Relaxed point defects in TlLa3O6 (Ia-3)

Each is one defect in a periodic cell, named by the atoms that it adds and removes. Nearby atoms may have rearranged, and its site needn't be the most stable one. Unless it was free, the lattice is the bulk crystal's, which may come from another functional.

O in place of one La atom (La23O49Tl8, charge -1), loosely relaxed in r2SCAN:
80
Lattice="0 0 -11.2155 0 11.2155 0 11.2155 0 0" pbc="T T T"
La 2.848 10.842 -11.192
La 8.467 0.476 -11.11
La 5.592 2.761 -10.891
La 0.019 8.473 -10.764
O 1.454 6.836 -10.19
O 3.931 1.325 -9.965
O 9.668 2.216 -10.002
O 7.153 4.294 -9.985
O 1.241 3.915 -9.9
O 6.745 7.218 -9.868
O 4.508 9.541 -9.912
O 6.919 1.226 -9.585
O 9.712 6.954 -9.477
O 1.635 9.694 -9.494
O 9.472 9.918 -9.473
O 4.121 4.24 -9.405
Tl 2.783 2.785 -8.475
Tl 8.4 2.873 -8.385
La 5.861 5.536 -8.401
La 0.336 5.615 -8.432
Tl 8.168 8.175 -8.386
La 5.307 11.195 -8.413
Tl 2.871 8.457 -8.337
O 9.971 10.468 -8.235
O 4.161 6.967 -7.405
O 1.635 1.461 -7.319
O 9.874 4.483 -7.255
O 10.024 9.391 -7.277
O 7.04 9.836 -7.338
O 6.876 3.913 -6.991
O 1.259 7.32 -6.99
O 4.573 1.584 -6.867
O 1.633 4.359 -6.845
O 7.187 6.874 -6.802
O 4.005 9.862 -6.787
O 9.225 1.681 -6.699
La 0.005 2.769 -6.069
La 5.614 8.429 -5.865
La 8.481 10.971 -5.772
La 2.888 0.396 -5.627
La 8.45 5.232 -5.584
La 2.768 5.937 -5.605
La 0.093 8.448 -5.295
La 5.677 2.763 -5.234
O 3.908 4.22 -4.365
O 9.53 7.053 -4.38
O 7.362 1.305 -4.312
O 1.276 1.715 -4.273
O 1.821 9.817 -4.313
O 10.009 3.9 -4.222
O 4.362 7.292 -4.231
O 7.01 9.464 -4.197
O 9.993 10.106 -4.173
O 1.356 6.911 -3.931
O 4.303 1.262 -3.829
O 7.029 4.315 -3.842
La 0.394 0.022 -2.826
La 6.069 0.005 -2.775
Tl 2.82 2.776 -2.823
Tl 8.497 2.794 -2.822
La 5.269 5.58 -2.801
La 10.883 5.653 -2.811
Tl 2.827 8.438 -2.782
Tl 8.475 8.44 -2.811
O 1.377 4.363 -1.77
O 9.884 1.245 -1.707
O 6.97 6.832 -1.705
O 4.293 9.965 -1.74
O 4.343 3.886 -1.38
O 9.918 7.417 -1.37
O 1.777 1.376 -1.281
O 6.958 1.724 -1.349
O 9.522 4.296 -1.308
O 3.86 7 -1.293
O 1.233 9.525 -1.331
O 7.481 9.857 -1.192
La 0.021 2.829 -0.359
La 5.641 8.424 -0.391
La 2.76 5.253 -0.04
La 8.377 5.91 -0.02

O in place of one La atom (La23O49Tl8, charge -3), loosely relaxed in r2SCAN:
80
Lattice="0 0 -11.2155 0 11.2155 0 11.2155 0 0" pbc="T T T"
La 2.823 10.844 -11.204
La 8.463 0.384 -11.085
La 5.591 2.792 -10.913
La 11.172 8.507 -10.742
O 3.881 1.383 -9.983
O 9.68 2.174 -9.971
O 7.195 4.289 -9.994
O 1.677 6.935 -9.996
O 9.209 9.667 -10.008
O 1.238 3.962 -9.891
O 6.801 7.245 -9.914
O 4.498 9.545 -9.919
O 6.879 1.24 -9.596
O 9.832 6.815 -9.561
O 4.157 4.308 -9.464
O 1.596 9.777 -9.542
Tl 8.244 8.382 -8.554
La 5.255 0.018 -8.428
Tl 2.795 2.833 -8.45
Tl 8.34 2.878 -8.429
La 5.893 5.612 -8.43
La 0.361 5.655 -8.404
Tl 2.797 8.442 -8.382
O 1.574 1.473 -7.353
O 4.179 6.944 -7.39
O 9.883 4.48 -7.258
O 6.961 9.985 -7.334
O 6.832 3.981 -6.992
O 4.486 1.675 -6.911
O 7.244 6.972 -6.911
O 1.27 7.329 -6.92
O 10.515 10.03 -6.861
O 9.109 1.677 -6.776
O 1.684 4.321 -6.849
O 9.58 8.867 -6.762
O 3.909 9.868 -6.845
La 11.144 2.732 -6.14
La 5.627 8.45 -5.95
La 2.807 0.402 -5.658
La 8.51 10.897 -5.75
La 8.429 5.296 -5.622
La 2.808 5.951 -5.612
La 5.682 2.785 -5.252
La 0.089 8.424 -5.189
O 3.923 4.233 -4.364
O 7.373 1.339 -4.311
O 1.223 1.721 -4.311
O 9.959 3.856 -4.255
O 9.529 6.95 -4.315
O 4.4 7.29 -4.269
O 6.913 9.511 -4.27
O 1.829 9.872 -4.262
O 4.254 1.289 -3.863
O 6.999 4.354 -3.89
O 1.436 6.87 -3.836
O 9.866 9.953 -3.84
La 0.378 0.034 -2.799
La 6.042 0.005 -2.821
Tl 2.801 2.79 -2.845
Tl 8.472 2.775 -2.821
La 5.28 5.606 -2.825
La 10.869 5.597 -2.816
Tl 2.826 8.439 -2.777
Tl 8.474 8.453 -2.803
O 1.385 4.328 -1.757
O 7.019 6.895 -1.772
O 4.256 9.954 -1.765
O 9.896 1.232 -1.659
O 6.924 1.752 -1.384
O 4.345 3.92 -1.388
O 9.994 7.325 -1.356
O 1.757 1.382 -1.285
O 9.512 4.253 -1.309
O 3.894 7 -1.288
O 1.215 9.553 -1.32
O 7.342 9.904 -1.282
La 5.653 8.449 -0.403
La 0.001 2.812 -0.319
La 2.768 5.284 -0.024
La 8.43 5.942 -0.03

O in place of one La atom (La23O49Tl8, charge -5), loosely relaxed in r2SCAN:
80
Lattice="0 0 -11.2155 0 11.2155 0 11.2155 0 0" pbc="T T T"
La 2.773 10.911 -11.176
La 8.492 0.4 -11.115
La 5.591 2.753 -10.914
La 11.148 8.561 -10.669
O 1.619 6.907 -10.087
O 3.868 1.384 -9.955
O 9.697 2.192 -10.001
O 7.214 4.279 -10.013
O 9.128 9.683 -10.01
O 1.248 3.915 -9.866
O 6.839 7.247 -9.903
O 4.474 9.512 -9.824
O 6.879 1.212 -9.608
O 9.807 6.809 -9.519
O 1.623 9.775 -9.471
O 4.175 4.264 -9.441
La 5.896 5.604 -8.47
Tl 8.221 8.373 -8.539
La 5.242 0.005 -8.401
Tl 2.781 2.799 -8.431
Tl 8.355 2.876 -8.44
La 0.372 5.664 -8.435
Tl 2.846 8.43 -8.4
O 4.194 6.953 -7.473
O 1.519 1.439 -7.342
O 6.957 9.986 -7.336
O 9.894 4.509 -7.243
O 4.457 1.723 -6.951
O 6.837 3.973 -7.003
O 1.318 7.337 -7.011
O 1.705 4.291 -6.901
O 7.235 6.949 -6.927
O 10.437 9.985 -6.928
O 9.118 1.675 -6.781
O 9.524 8.817 -6.756
O 3.954 9.883 -6.77
La 11.152 2.753 -6.135
La 5.631 8.429 -5.931
La 8.488 10.887 -5.752
La 2.767 0.387 -5.658
La 8.419 5.308 -5.623
La 2.852 5.885 -5.642
La 5.669 2.757 -5.258
La 0.099 8.405 -5.261
O 4.585 7.019 -4.382
O 1.59 9.987 -4.376
O 7.378 1.348 -4.332
O 1.259 1.845 -4.296
O 9.949 3.862 -4.278
O 3.912 4.152 -4.327
O 9.458 6.979 -4.301
O 6.856 9.568 -4.307
O 1.263 6.622 -4.187
O 4.292 1.201 -3.971
O 7.026 4.318 -3.875
O 9.821 9.948 -3.872
Tl 2.817 2.796 -2.855
La 6.026 0.014 -2.812
La 0.313 0.081 -2.843
Tl 8.464 2.791 -2.845
La 5.351 5.583 -2.765
La 10.87 5.609 -2.837
Tl 8.499 8.47 -2.809
Tl 2.674 8.355 -2.625
O 7.133 6.958 -1.807
O 9.854 1.328 -1.73
O 1.356 4.433 -1.695
O 4.384 10.173 -1.475
O 6.934 1.76 -1.379
O 4.322 3.787 -1.419
O 1.788 1.476 -1.343
O 9.495 4.266 -1.312
O 10.113 7.307 -1.308
O 7.446 9.918 -1.34
O 0.857 9.966 -1.069
O 4.353 6.732 -0.938
La 0.02 2.863 -0.352
La 5.695 8.509 -0.35
La 2.803 5.266 -0.005
La 8.476 5.969 -0.043

O in place of one La atom (La23O49Tl8, charge -2, atomic moments summing to 0.8 μB), loosely relaxed in r2SCAN:
80
Lattice="0 0 -11.2155 0 11.2155 0 11.2155 0 0" pbc="T T T"
La 2.803 10.841 -11.157
La 8.46 0.389 -11.093
La 5.578 2.764 -10.917
La 11.14 8.496 -10.731
O 3.891 1.358 -9.965
O 9.67 2.178 -9.969
O 7.158 4.274 -9.992
O 1.602 6.925 -10.021
O 6.696 7.177 -9.954
O 9.125 9.642 -10.014
O 1.222 3.972 -9.885
O 4.498 9.549 -9.917
O 6.884 1.229 -9.605
O 9.781 6.805 -9.564
O 1.569 9.754 -9.466
O 4.13 4.274 -9.438
Tl 8.129 8.352 -8.611
Tl 2.787 2.824 -8.452
La 5.277 0.006 -8.417
Tl 8.365 2.86 -8.4
La 5.871 5.571 -8.431
La 0.331 5.659 -8.402
Tl 2.811 8.428 -8.37
O 4.162 6.957 -7.407
O 1.605 1.472 -7.336
O 7.029 9.965 -7.295
O 9.879 4.458 -7.223
O 10.65 10.009 -7.135
O 6.871 3.957 -6.988
O 7.293 6.997 -6.972
O 9.874 8.918 -7.021
O 4.53 1.64 -6.883
O 1.248 7.333 -6.895
O 9.199 1.602 -6.757
O 1.659 4.343 -6.836
O 3.969 9.872 -6.805
La 11.186 2.748 -6.099
La 5.628 8.443 -5.927
La 8.458 10.952 -5.681
La 2.842 0.406 -5.641
La 8.439 5.305 -5.615
La 2.797 5.945 -5.6
La 5.667 2.798 -5.24
La 0.151 8.428 -5.133
O 3.917 4.237 -4.361
O 7.352 1.33 -4.328
O 1.246 1.726 -4.283
O 9.516 7.018 -4.325
O 4.405 7.283 -4.267
O 6.916 9.545 -4.27
O 9.953 3.875 -4.244
O 1.871 9.863 -4.231
O 9.916 10.011 -3.986
O 7.005 4.362 -3.891
O 4.246 1.31 -3.846
O 1.41 6.868 -3.832
La 6.001 0.022 -2.807
La 0.388 0.051 -2.786
Tl 2.803 2.8 -2.811
Tl 8.467 2.794 -2.814
La 5.271 5.601 -2.815
La 10.857 5.598 -2.796
Tl 8.469 8.458 -2.797
Tl 2.832 8.445 -2.748
O 1.369 4.338 -1.754
O 6.993 6.883 -1.765
O 9.891 1.241 -1.673
O 4.239 9.981 -1.737
O 6.932 1.753 -1.401
O 4.332 3.925 -1.373
O 9.969 7.348 -1.368
O 1.754 1.384 -1.261
O 9.505 4.255 -1.306
O 3.864 7.018 -1.292
O 1.188 9.568 -1.289
O 7.376 9.89 -1.337
La 5.639 8.459 -0.422
La 11.214 2.825 -0.307
La 2.741 5.29 -0.011
La 8.397 5.916 -0.035

O in place of one Tl atom (La24O49Tl7, charge +1), loosely relaxed in r2SCAN:
80
Lattice="0 0 -11.2155 0 11.2155 0 11.2155 0 0" pbc="T T T"
La 8.4 0.414 -11.203
La 8.46 5.949 -11.186
La 5.584 2.902 -10.854
La 0.023 8.479 -10.832
O 0.556 4.757 -10.53
O 4.252 1.185 -10.174
O 7.428 4.273 -9.894
O 4.388 4.74 -9.852
O 6.896 7.313 -9.871
O 4.395 9.457 -9.875
O 9.565 9.959 -9.948
O 10.028 1.746 -9.843
O 1.802 7.141 -9.744
O 1.332 10.117 -9.576
O 7.06 1.362 -9.405
O 9.765 7.043 -9.353
La 10.844 0.012 -8.452
La 0.162 5.614 -8.452
La 5.31 11.206 -8.474
Tl 8.391 2.831 -8.4
La 5.937 5.66 -8.413
Tl 2.845 8.399 -8.449
Tl 8.389 8.436 -8.388
O 2.222 2.804 -7.804
O 1.597 1.63 -7.384
O 7.051 9.846 -7.427
O 9.757 4.291 -7.299
O 4.201 6.837 -7.231
O 1.719 3.889 -7.046
O 3.605 9.741 -7.019
O 9.467 1.324 -6.866
O 6.799 3.921 -6.949
O 10.047 9.557 -6.927
O 1.022 6.925 -6.759
O 7.235 7.01 -6.788
O 4.941 0.892 -6.37
La 5.537 8.43 -5.956
La 10.95 2.733 -5.796
La 8.357 5.336 -5.57
La 2.814 5.935 -5.555
La 8.38 10.818 -5.603
La 2.879 0.254 -5.494
La 5.69 2.776 -5.246
La 0.014 8.376 -5.235
O 1.009 1.312 -4.524
O 3.961 4.214 -4.458
O 7.474 1.399 -4.254
O 9.504 6.991 -4.287
O 4.345 7.255 -4.286
O 6.806 9.531 -4.265
O 1.86 9.762 -4.275
O 9.982 4.011 -4.245
O 6.997 4.336 -3.875
O 1.401 6.88 -3.816
O 9.782 9.874 -3.835
O 4.088 1.338 -3.664
La 5.963 0.012 -2.758
Tl 8.364 2.81 -2.752
La 5.28 5.595 -2.822
La 10.881 5.649 -2.757
Tl 2.823 8.392 -2.767
Tl 8.394 8.416 -2.768
La 0.303 11.147 -2.766
Tl 2.885 2.805 -2.717
O 1.44 4.181 -2.008
O 4.27 9.921 -1.75
O 9.828 1.261 -1.73
O 7.025 6.873 -1.74
O 4.34 3.984 -1.381
O 9.392 4.2 -1.37
O 1.268 9.446 -1.362
O 1.659 1.318 -1.272
O 6.835 1.725 -1.335
O 3.845 7.023 -1.326
O 9.978 7.321 -1.279
O 7.329 9.877 -1.245
La 11.177 2.807 -0.417
La 5.624 8.394 -0.349
La 2.763 5.369 -0.037
La 2.859 10.897 -0.022

O in place of one Tl atom (La24O49Tl7, charge -1), loosely relaxed in r2SCAN:
80
Lattice="0 0 -11.2155 0 11.2155 0 11.2155 0 0" pbc="T T T"
La 8.415 0.393 -11.2
La 8.531 5.93 -11.135
La 5.567 2.897 -10.857
La 0.058 8.426 -10.807
O 0.311 4.996 -10.731
O 4.238 1.18 -10.169
O 9.591 9.933 -9.965
O 10.047 1.765 -9.851
O 7.407 4.26 -9.902
O 6.92 7.277 -9.871
O 4.416 9.449 -9.887
O 4.345 4.714 -9.832
O 1.869 7.094 -9.731
O 1.349 10.077 -9.548
O 7.084 1.336 -9.408
O 9.802 7.04 -9.259
La 10.861 0.023 -8.459
La 0.235 5.56 -8.464
La 5.327 11.206 -8.47
Tl 8.399 2.83 -8.397
La 5.923 5.631 -8.416
Tl 2.876 8.39 -8.442
Tl 8.404 8.432 -8.377
O 1.728 2.884 -7.979
O 1.547 1.573 -7.356
O 7.065 9.838 -7.431
O 9.785 4.3 -7.331
O 4.215 6.804 -7.203
O 6.823 3.902 -6.952
O 3.647 9.741 -7.016
O 9.478 1.34 -6.851
O 1.721 3.938 -6.945
O 10.057 9.608 -6.903
O 1.039 6.96 -6.797
O 7.225 6.996 -6.777
O 4.995 0.899 -6.382
La 5.535 8.423 -5.951
La 11.024 2.746 -5.806
La 8.389 5.325 -5.582
La 2.804 5.909 -5.565
La 8.381 10.829 -5.594
La 2.88 0.311 -5.538
La 5.694 2.775 -5.252
La 0.022 8.381 -5.24
O 3.98 4.228 -4.458
O 1.087 1.434 -4.403
O 10.023 4.05 -4.263
O 9.512 6.992 -4.271
O 4.317 7.282 -4.271
O 6.801 9.531 -4.256
O 1.798 9.806 -4.34
O 7.483 1.407 -4.228
O 7.003 4.35 -3.912
O 1.402 6.869 -3.804
O 9.79 9.908 -3.836
O 4.109 1.322 -3.678
Tl 2.858 2.77 -2.756
Tl 8.356 2.804 -2.763
La 5.286 5.588 -2.837
Tl 2.816 8.406 -2.795
Tl 8.41 8.408 -2.755
La 5.953 -0.001 -2.75
La 10.886 5.654 -2.717
La 0.336 11.152 -2.749
O 1.451 4.165 -2.012
O 4.262 9.892 -1.762
O 9.851 1.263 -1.694
O 7.048 6.837 -1.717
O 4.344 3.969 -1.408
O 9.341 4.171 -1.391
O 6.83 1.7 -1.314
O 3.863 6.973 -1.304
O 9.957 7.376 -1.283
O 1.287 9.417 -1.349
O 1.644 1.323 -1.217
O 7.31 9.87 -1.24
La 11.162 2.835 -0.416
La 5.635 8.346 -0.346
La 2.754 5.353 -0.08
La 2.858 10.878 -0.006

O in place of one Tl atom (La24O49Tl7, charge -3), loosely relaxed in r2SCAN:
80
Lattice="0 0 -11.2155 0 11.2155 0 11.2155 0 0" pbc="T T T"
La 5.623 2.852 -10.935
La 0.027 8.413 -10.906
O 4.361 1.062 -10.353
O 0.858 4.327 -10.104
O 7.446 4.229 -9.98
O 9.474 9.787 -9.993
O 10.049 1.6 -9.904
O 4.488 4.663 -9.922
O 1.728 7.051 -9.931
O 6.936 7.335 -9.887
O 4.315 9.328 -9.854
O 1.337 10.008 -9.601
O 7.102 1.306 -9.476
O 9.847 6.897 -9.509
Tl 8.43 2.764 -8.466
La 5.987 5.595 -8.467
La 5.323 11.188 -8.475
La 0.27 5.661 -8.376
Tl 2.832 8.403 -8.441
Tl 8.419 8.385 -8.444
La 10.863 11.139 -8.411
O 9.752 4.187 -7.455
O 7.009 9.877 -7.379
O 4.321 6.773 -7.275
O 6.815 3.928 -6.971
O 1.387 7.496 -7.023
O 9.923 9.407 -6.982
O 1.111 0.855 -6.924
O 9.395 1.298 -6.899
O 7.392 6.957 -6.889
O 3.908 9.744 -6.925
O 4.725 1.292 -6.747
O 1.53 4.291 -6.736
La 5.63 8.36 -6.005
La 11.148 2.641 -5.915
O 0.626 5.022 -5.796
La 8.414 5.196 -5.668
La 2.877 0.289 -5.627
La 2.851 6.023 -5.556
La 8.381 10.818 -5.631
La 5.635 2.78 -5.272
La 0.04 8.424 -5.272
O 3.935 4.274 -4.435
O 9.518 6.932 -4.39
O 7.33 1.307 -4.341
O 1.756 9.833 -4.329
O 1.314 1.743 -4.179
O 9.815 3.721 -4.226
O 4.389 7.329 -4.242
O 6.876 9.455 -4.236
O 6.984 4.365 -3.912
O 9.871 9.934 -3.914
O 4.246 1.287 -3.783
O 1.414 6.974 -3.791
La 10.913 5.511 -2.934
La 0.387 0.002 -2.805
Tl 2.822 2.781 -2.821
Tl 8.4 2.765 -2.816
La 5.259 5.573 -2.832
Tl 2.819 8.414 -2.792
Tl 8.442 8.368 -2.83
La 5.971 11.205 -2.79
O 1.392 4.275 -1.863
O 4.257 9.881 -1.774
O 9.854 1.208 -1.741
O 7 6.838 -1.736
O 4.306 3.842 -1.477
O 6.944 1.748 -1.416
O 10.002 7.28 -1.444
O 1.254 9.49 -1.398
O 9.517 4.235 -1.343
O 3.882 6.963 -1.299
O 7.336 9.823 -1.271
O 1.688 1.328 -1.208
La 11.205 2.805 -0.366
La 5.62 8.34 -0.367
La 8.459 0.332 -0.009
La 2.744 5.279 -0.009
La 8.488 5.926 -0.042
La 2.831 10.843 -0.035

O in place of one Tl atom (La24O49Tl7, charge -5), loosely relaxed in r2SCAN:
80
Lattice="0 0 -11.2155 0 11.2155 0 11.2155 0 0" pbc="T T T"
La 8.408 0.342 -11.208
La 5.611 2.882 -10.917
La 0.052 8.367 -10.891
O 4.305 1.107 -10.344
O 0.86 4.287 -10.09
O 9.519 9.796 -10.089
O 10.046 1.623 -9.885
O 7.456 4.213 -9.947
O 4.475 4.7 -9.905
O 1.754 7.02 -9.892
O 6.979 7.35 -9.812
O 4.285 9.337 -9.84
O 1.358 10.011 -9.577
O 7.067 1.33 -9.461
O 9.863 6.888 -9.418
Tl 8.419 2.772 -8.458
La 5.303 11.2 -8.509
La 5.997 5.615 -8.449
Tl 2.828 8.402 -8.436
Tl 8.422 8.384 -8.448
La 10.849 11.126 -8.434
La 0.297 5.627 -8.337
O 9.775 4.188 -7.457
O 6.993 9.876 -7.477
O 4.298 6.779 -7.299
O 9.876 9.388 -7.067
O 6.806 3.917 -6.986
O 1.392 7.478 -7.025
O 3.882 9.771 -6.955
O 1.12 0.828 -6.948
O 9.371 1.324 -6.949
O 4.728 1.317 -6.766
O 1.63 4.201 -6.77
O 7.337 6.951 -6.81
La 5.61 8.407 -6.006
La 11.153 2.612 -5.933
O 0.711 4.937 -5.842
La 8.453 5.207 -5.673
La 8.319 10.884 -5.654
La 2.901 0.302 -5.634
La 2.868 6.008 -5.559
La 5.642 2.793 -5.267
La 0.058 8.477 -5.327
O 9.822 6.8 -4.619
O 3.928 4.258 -4.43
O 6.611 9.784 -4.4
O 7.339 1.394 -4.297
O 4.462 7.272 -4.259
O 1.87 9.84 -4.311
O 10.063 10.238 -4.279
O 1.331 1.76 -4.202
O 9.83 3.665 -4.249
O 6.976 4.439 -3.965
O 4.221 1.322 -3.772
O 1.464 6.985 -3.824
La 10.969 5.503 -2.972
La 0.394 0.022 -2.836
Tl 2.818 2.786 -2.822
Tl 8.397 2.762 -2.819
La 5.262 5.558 -2.791
Tl 2.813 8.403 -2.798
Tl 8.481 8.402 -2.772
La 5.896 0.008 -2.737
O 1.41 4.24 -1.866
O 4.172 9.842 -1.777
O 9.854 1.128 -1.705
O 4.289 3.83 -1.451
O 6.93 1.83 -1.402
O 9.485 4.14 -1.382
O 6.859 6.604 -1.428
O 1.182 9.52 -1.39
O 3.794 6.953 -1.314
O 1.697 1.343 -1.2
O 10.314 6.921 -1.246
O 6.971 10.012 -0.987
La 11.191 2.782 -0.373
La 5.588 8.297 -0.303
La 2.713 5.272 -0.01
La 8.541 5.865 -0.016
La 2.816 10.841 -0.045

O in place of one Tl atom (La24O49Tl7, charge -2, atomic moments summing to 0.9 μB), loosely relaxed in r2SCAN:
80
Lattice="0 0 -11.2155 0 11.2155 0 11.2155 0 0" pbc="T T T"
La 5.629 2.847 -10.939
La 0.01 8.428 -10.904
O 4.418 1.008 -10.388
O 0.85 4.402 -10.148
O 7.431 4.239 -9.994
O 9.491 9.8 -10.002
O 10.087 1.596 -9.918
O 4.452 4.617 -9.898
O 6.938 7.352 -9.88
O 1.788 7.069 -9.848
O 4.292 9.272 -9.835
O 1.339 9.999 -9.599
O 7.11 1.319 -9.457
O 9.854 6.903 -9.506
Tl 8.429 2.769 -8.467
La 5.97 5.591 -8.471
La 5.341 11.182 -8.489
La 0.251 5.653 -8.376
Tl 2.833 8.397 -8.438
Tl 8.419 8.385 -8.442
La 10.876 11.153 -8.404
O 9.75 4.185 -7.462
O 6.996 9.87 -7.387
O 4.317 6.775 -7.248
O 6.793 3.947 -6.964
O 1.398 7.492 -7.044
O 9.926 9.387 -6.987
O 3.846 9.717 -7
O 1.138 0.906 -6.943
O 9.408 1.29 -6.888
O 7.373 6.949 -6.879
O 4.733 1.226 -6.738
O 1.493 4.312 -6.701
La 5.646 8.341 -5.993
La 11.136 2.646 -5.899
O 0.592 5.071 -5.794
La 8.412 5.198 -5.666
La 2.851 0.299 -5.614
La 8.373 10.817 -5.638
La 2.849 6.009 -5.539
La 5.634 2.764 -5.277
La 0.021 8.422 -5.252
O 3.963 4.276 -4.448
O 9.517 6.935 -4.384
O 7.324 1.294 -4.342
O 1.754 9.836 -4.341
O 1.321 1.733 -4.179
O 9.815 3.707 -4.218
O 4.405 7.318 -4.246
O 6.879 9.448 -4.23
O 6.981 4.361 -3.934
O 9.877 9.926 -3.933
O 4.238 1.283 -3.774
O 1.411 6.987 -3.771
La 10.908 5.516 -2.933
La 0.379 0.002 -2.801
Tl 2.827 2.777 -2.826
Tl 8.397 2.764 -2.817
La 5.275 5.568 -2.84
Tl 2.821 8.415 -2.79
Tl 8.441 8.375 -2.826
La 5.97 11.207 -2.786
O 1.407 4.276 -1.897
O 4.249 9.87 -1.783
O 9.862 1.21 -1.732
O 6.996 6.851 -1.725
O 4.309 3.845 -1.473
O 6.956 1.767 -1.423
O 9.997 7.301 -1.441
O 1.243 9.496 -1.386
O 9.523 4.251 -1.346
O 3.89 6.96 -1.294
O 7.333 9.836 -1.268
O 1.679 1.318 -1.196
La 11.211 2.816 -0.379
La 5.63 8.343 -0.379
La 8.465 0.343 -0.011
La 2.774 5.271 -0.04
La 8.492 5.927 -0.034
La 2.822 10.844 -0.041

La in place of one O atom (La25O47Tl8, charge +1), loosely relaxed in r2SCAN:
80
Lattice="0 0 -11.2155 0 11.2155 0 11.2155 0 0" pbc="T T T"
La 8.436 0.317 -11.202
La 2.778 5.164 -11.167
La 2.901 10.908 -11.189
La 8.592 6.101 -11.131
La 0.176 8.403 -10.815
O 4.128 8.975 -10.078
O 4.73 4.466 -10.025
O 9.595 9.849 -10.035
O 10.061 1.645 -9.88
O 1.719 6.855 -9.862
O 1.126 3.923 -9.764
O 6.936 7.72 -9.796
O 4.309 0.889 -9.695
O 7.53 4.219 -9.743
O 1.442 10.023 -9.488
O 7.214 1.22 -9.263
O 9.85 6.959 -9.327
La 5.754 10.379 -9.083
La 5.478 2.633 -8.868
Tl 8.74 2.8 -8.474
La 6.013 5.942 -8.482
Tl 2.764 8.407 -8.412
La 10.896 11.185 -8.4
La 0.269 5.624 -8.33
Tl 8.559 8.461 -8.347
Tl 2.487 2.937 -8.062
O 4.247 6.905 -7.372
O 7.112 9.868 -7.286
O 9.687 4.345 -7.23
O 4.074 9.956 -7.114
O 1.234 1.153 -7.049
O 6.306 3.878 -7.007
O 1.274 7.441 -7.015
O 9.952 9.521 -6.979
O 9.475 1.394 -6.876
O 7.274 6.965 -6.776
O 1.309 4.411 -6.573
La 5.594 8.527 -5.921
La 11.127 2.751 -5.792
La 2.821 0.18 -5.66
La 2.762 6.031 -5.687
La 8.366 10.949 -5.567
La 8.311 5.284 -5.537
La 11.161 8.427 -5.281
La 5.608 2.888 -5.013
O 3.792 4.279 -4.418
O 9.569 6.888 -4.407
O 1.724 9.865 -4.43
O 7.368 1.465 -4.268
O 4.269 7.44 -4.335
O 6.667 9.804 -4.274
O 1.355 1.733 -4.162
O 9.854 3.858 -4.157
O 4.266 1.182 -4.047
O 9.922 10.059 -4.018
O 1.364 6.918 -3.912
O 6.808 4.428 -3.808
La 4.985 5.737 -2.964
Tl 8.59 2.669 -2.842
Tl 2.717 2.787 -2.829
La 10.92 5.602 -2.812
Tl 2.666 8.41 -2.817
Tl 8.504 8.498 -2.827
La 0.413 11.192 -2.771
La 5.838 0.024 -2.685
O 4.112 9.82 -1.879
O 9.926 1.183 -1.698
O 1.325 4.308 -1.687
O 4.256 3.762 -1.624
O 7.031 1.773 -1.455
O 3.593 6.879 -1.381
O 1.252 9.547 -1.337
O 1.75 1.363 -1.168
O 9.256 4.174 -1.192
O 6.504 6.054 -1.078
O 10.293 7.004 -1.126
La 6.33 3.761 -0.621
La 5.474 8.202 -0.533
La 11.203 2.798 -0.358
O 6.455 10.326 -0.326

La in place of one O atom (La25O47Tl8, charge +3), loosely relaxed in r2SCAN:
80
Lattice="0 0 -11.2155 0 11.2155 0 11.2155 0 0" pbc="T T T"
La 2.773 5.208 -11.154
La 11.212 8.388 -10.949
O 4.533 1.136 -10.256
O 1.559 6.861 -9.998
O 9.598 9.834 -10.007
O 10.117 1.588 -9.904
O 6.907 7.496 -9.925
O 4.234 9.197 -9.863
O 1.12 3.947 -9.759
O 7.268 4.115 -9.708
O 4.525 4.397 -9.682
O 9.754 6.873 -9.492
O 1.431 9.937 -9.523
O 7.149 1.292 -9.335
La 5.593 10.673 -8.747
Tl 8.811 2.767 -8.6
Tl 2.595 8.283 -8.589
La 5.873 6.069 -8.463
La 5.595 2.776 -8.417
Tl 8.579 8.359 -8.409
La 10.932 11.127 -8.369
La 0.192 5.608 -8.345
Tl 2.448 2.883 -8.151
O 4.15 7.236 -7.354
O 7.214 9.733 -7.438
O 9.609 4.335 -7.282
O 1.201 1.098 -6.99
O 1.236 7.371 -7.025
O 10.016 9.473 -6.954
O 9.449 1.346 -6.935
O 6.18 4.128 -6.776
O 7.184 6.992 -6.782
O 1.32 4.386 -6.62
O 4.739 10.852 -6.639
La 5.58 8.589 -5.875
La 11.075 2.749 -5.824
La 8.218 5.278 -5.562
La 2.761 5.99 -5.628
La 8.447 10.864 -5.632
La 2.781 0.334 -5.484
La 11.189 8.4 -5.237
La 5.587 2.828 -4.848
O 3.782 4.281 -4.35
O 9.443 6.922 -4.362
O 1.763 9.839 -4.395
O 7.368 1.331 -4.347
O 4.281 7.441 -4.271
O 9.8 3.868 -4.183
O 6.952 9.419 -4.221
O 1.254 1.76 -4.133
O 1.352 6.86 -3.888
O 9.87 9.949 -3.889
O 4.197 1.274 -3.761
O 6.88 4.302 -3.718
La 5.138 5.724 -2.854
Tl 8.509 2.73 -2.806
Tl 2.671 2.855 -2.813
La 10.83 5.585 -2.816
Tl 2.741 8.383 -2.785
Tl 8.442 8.375 -2.813
La 5.977 11.094 -2.839
La 0.356 11.184 -2.774
O 9.895 1.218 -1.694
O 1.334 4.373 -1.676
O 6.929 6.803 -1.715
O 4.23 9.92 -1.749
O 6.999 1.623 -1.522
O 4.256 3.875 -1.522
O 9.889 7.278 -1.375
O 1.298 9.473 -1.392
O 3.81 6.921 -1.253
O 7.344 9.819 -1.272
O 1.731 1.353 -1.196
O 9.447 4.207 -1.211
La 5.584 8.353 -0.478
La 0.025 2.799 -0.366
La 5.682 2.819 -0.195
La 8.505 0.262 -0.027
La 8.361 5.917 -0.02
La 2.871 10.908 -0.034
